Relaxed structures: Be3HgTe4

In Be3HgTe4, a fraction x of the Be atoms was replaced by Mg. Every composition used one cell of 8 atoms with 3 of these sites, and the atoms and the lattice relaxed.

Be3HgTe4 (P-43m), relaxed in r2SCAN+D3(BJ) (VASP):
{"group": "P-43m", "cell": {"a": 5.863}, "sites": [["Be", "3c", 0, 0.5, 0.5], ["Hg", "1a", 0, 0, 0], ["Te", "4e", 0.2694, 0.2694, 0.2694]]}

MgBe2HgTe4 (P-42m), relaxed in PBEsol (our DFT code):
{"group": "P-42m", "cell": {"a": 5.924, "c": 6.258}, "sites": [["Be", "2f", 0, 0.5, 0.5], ["Hg", "1a", 0, 0, 0], ["Mg", "1d", 0.5, 0.5, 0], ["Te", "4n", 0.2536, 0.2536, 0.2903]]}

MgBe2HgTe4 (P-42m), relaxed in SCAN+rVV10 (VASP):
{"group": "P-42m", "cell": {"a": 5.935, "c": 6.245}, "sites": [["Be", "2f", 0, 0.5, 0.5], ["Hg", "1a", 0, 0, 0], ["Mg", "1d", 0.5, 0.5, 0], ["Te", "4n", 0.2532, 0.2532, 0.2875]]}

MgBe2HgTe4 (P-42m), relaxed in r2SCAN+D3(BJ) (VASP):
{"group": "P-42m", "cell": {"a": 5.945, "c": 6.266}, "sites": [["Be", "2f", 0, 0.5, 0.5], ["Hg", "1a", 0, 0, 0], ["Mg", "1d", 0.5, 0.5, 0], ["Te", "4n", 0.2545, 0.2545, 0.2887]]}

MgBe2HgTe4 (P-42m), relaxed in HSE06 (our DFT code):
{"group": "P-42m", "cell": {"a": 5.964, "c": 6.28}, "sites": [["Be", "2f", 0, 0.5, 0.5], ["Hg", "1a", 0, 0, 0], ["Mg", "1d", 0.5, 0.5, 0], ["Te", "4n", 0.2538, 0.2538, 0.2894]]}

Mg2BeHgTe4 (P-42m), relaxed in PBEsol (our DFT code):
{"group": "P-42m", "cell": {"a": 6.223, "c": 6.277}, "sites": [["Be", "1d", 0.5, 0.5, 0], ["Hg", "1a", 0, 0, 0], ["Mg", "2f", 0, 0.5, 0.5], ["Te", "4n", 0.2742, 0.2742, 0.7679]]}

Mg2BeHgTe4 (P-42m), relaxed in SCAN+rVV10 (VASP):
{"group": "P-42m", "cell": {"a": 6.223, "c": 6.268}, "sites": [["Be", "1d", 0.5, 0.5, 0], ["Hg", "1a", 0, 0, 0], ["Mg", "2f", 0, 0.5, 0.5], ["Te", "4n", 0.2725, 0.2725, 0.7667]]}

Mg2BeHgTe4 (P-42m), relaxed in r2SCAN+D3(BJ) (VASP):
{"group": "P-42m", "cell": {"a": 6.242, "c": 6.259}, "sites": [["Be", "1d", 0.5, 0.5, 0], ["Hg", "1a", 0, 0, 0], ["Mg", "2f", 0, 0.5, 0.5], ["Te", "4n", 0.2738, 0.2738, 0.235]]}

Mg2BeHgTe4 (P-42m), relaxed in HSE06 (our DFT code):
{"group": "P-42m", "cell": {"a": 6.265, "c": 6.293}, "sites": [["Be", "1d", 0.5, 0.5, 0], ["Hg", "1a", 0, 0, 0], ["Mg", "2f", 0, 0.5, 0.5], ["Te", "4n", 0.2739, 0.2739, 0.2333]]}

Mg3HgTe4 (P-43m), relaxed in SCAN+rVV10 (VASP):
{"group": "P-43m", "cell": {"a": 6.443}, "sites": [["Hg", "1a", 0, 0, 0], ["Mg", "3c", 0, 0.5, 0.5], ["Te", "4e", 0.2526, 0.2526, 0.2526]]}

Mg3HgTe4 (P-43m), relaxed in r2SCAN+D3(BJ) (VASP):
{"group": "P-43m", "cell": {"a": 6.449}, "sites": [["Hg", "1a", 0, 0, 0], ["Mg", "3c", 0, 0.5, 0.5], ["Te", "4e", 0.2543, 0.2543, 0.2543]]}
